Relaxed crystal structures

RbLaS2 (R-3m), relaxed in r2SCAN+rVV10:
{"group": "R-3m", "cell": {"a": 4.296, "c": 22.793}, "sites": [["Rb", "3a", 0, 0, 0], ["La", "3b", 0, 0, 0.5], ["S", "6c", 0, 0, 0.2337]]}

RbAlS2 (I-42d), relaxed in r2SCAN+rVV10:
{"group": "I-42d", "cell": {"a": 7.005, "c": 8.455}, "sites": [["Al", "4a", 0, 0, 0], ["Rb", "4b", 0, 0, 0.5], ["S", "8d", 0.1373, 0.25, 0.125]]}

RbAlS2 (I-4), relaxed in r2SCAN+rVV10:
{"group": "I-4", "cell": {"a": 7.99, "c": 15.86}, "sites": [["Al", "2c", 0, 0.5, 0.25], ["Al", "8g", 0.0879, 0.2064, 0.0797], ["S", "8g", 0.2084, 0.3914, 0.1691], ["S", "8g", 0.3092, 0.1192, 0.004], ["S", "4e", 0, 0, 0.1653], ["Rb", "2b", 0, 0, 0.5], ["Rb", "8g", 0.3605, 0.7792, 0.1611]]}

RbAlS2 (C2/c), relaxed in r2SCAN+rVV10:
{"group": "C2/c", "cell": {"a": 7.313, "b": 11.535, "c": 5.72, "beta": 114.03}, "sites": [["Rb", "4e", 0, 0.3572, 0.25], ["Al", "4e", 0, 0.9955, 0.25], ["S", "8f", 0.1876, 0.1045, 0.1047]]}

Rb2MgSiS4 (C2), relaxed in r2SCAN+rVV10:
{"group": "C2", "cell": {"a": 7.286, "b": 11.48, "c": 5.869, "beta": 114.23}, "sites": [["Si", "2a", 0, 0.998, 0], ["Mg", "2b", 0, 0.01, 0.5], ["Rb", "2a", 0, 0.3608, 0], ["Rb", "2b", 0, 0.6457, 0.5], ["S", "4c", 0.1897, 0.106, 0.8909], ["S", "4c", 0.1836, 0.896, 0.3163]]}

Rb2MgSiS4 (I-4), relaxed in r2SCAN+rVV10:
{"group": "I-4", "cell": {"a": 7.126, "c": 8.381}, "sites": [["Si", "2a", 0, 0, 0], ["Mg", "2c", 0, 0.5, 0.25], ["Rb", "2b", 0, 0, 0.5], ["Rb", "2d", 0, 0.5, 0.75], ["S", "8g", 0.135, 0.2183, 0.1317]]}

RbAlS2 (C2), relaxed in r2SCAN+rVV10:
{"group": "C2", "cell": {"a": 10.462, "b": 10.424, "c": 7.852, "beta": 109.08}, "sites": [["Rb", "4c", 0.072, 0, 0.2827], ["Rb", "4c", 0.1868, 0.2617, 0.7077], ["Al", "4c", 0.0749, 0.6328, 0.8155], ["Al", "4c", 0.1653, 0.3862, 0.1594], ["S", "2a", 0, 0.2534, 0], ["S", "2a", 0, 0.7573, 0], ["S", "4c", 0.0987, 0.5063, 0.3529], ["S", "4c", 0.1637, 0.7704, 0.6566], ["S", "4c", 0.2476, 0.5104, 0.9844]]}

Rb2ZnSiS4 (I-4), relaxed in r2SCAN+rVV10:
{"group": "I-4", "cell": {"a": 7.015, "c": 8.22}, "sites": [["Si", "2a", 0, 0, 0], ["Zn", "2c", 0, 0.5, 0.25], ["Rb", "2b", 0, 0, 0.5], ["Rb", "2d", 0, 0.5, 0.75], ["S", "8g", 0.1333, 0.2281, 0.13]]}

Rb2MgSiS4 (Fddd), relaxed in r2SCAN+rVV10:
{"group": "Fddd", "origin": 1, "cell": {"a": 5.802, "b": 13.182, "c": 23.686}, "sites": [["Si", "8a", 0, 0, 0], ["Mg", "8b", 0, 0, 0.5], ["Rb", "16g", 0, 0, 0.322], ["S", "32h", 0.2154, 0.0947, 0.051]]}

RbAlS2 (Fddd), relaxed in r2SCAN+rVV10:
{"group": "Fddd", "origin": 1, "cell": {"a": 5.709, "b": 13.294, "c": 23.26}, "sites": [["Al", "8a", 0, 0, 0], ["Al", "8b", 0, 0, 0.5], ["Rb", "16g", 0, 0, 0.3217], ["S", "32h", 0.2512, 0.094, 0.0521]]}

Rb2MgSiS4 (Fddd), relaxed in r2SCAN+rVV10:
{"group": "Fddd", "origin": 1, "cell": {"a": 5.91, "b": 13.335, "c": 22.688}, "sites": [["Mg", "8a", 0, 0, 0], ["Si", "8b", 0, 0, 0.5], ["Rb", "16g", 0, 0, 0.3198], ["S", "32h", 0.2869, 0.0925, 0.0534]]}
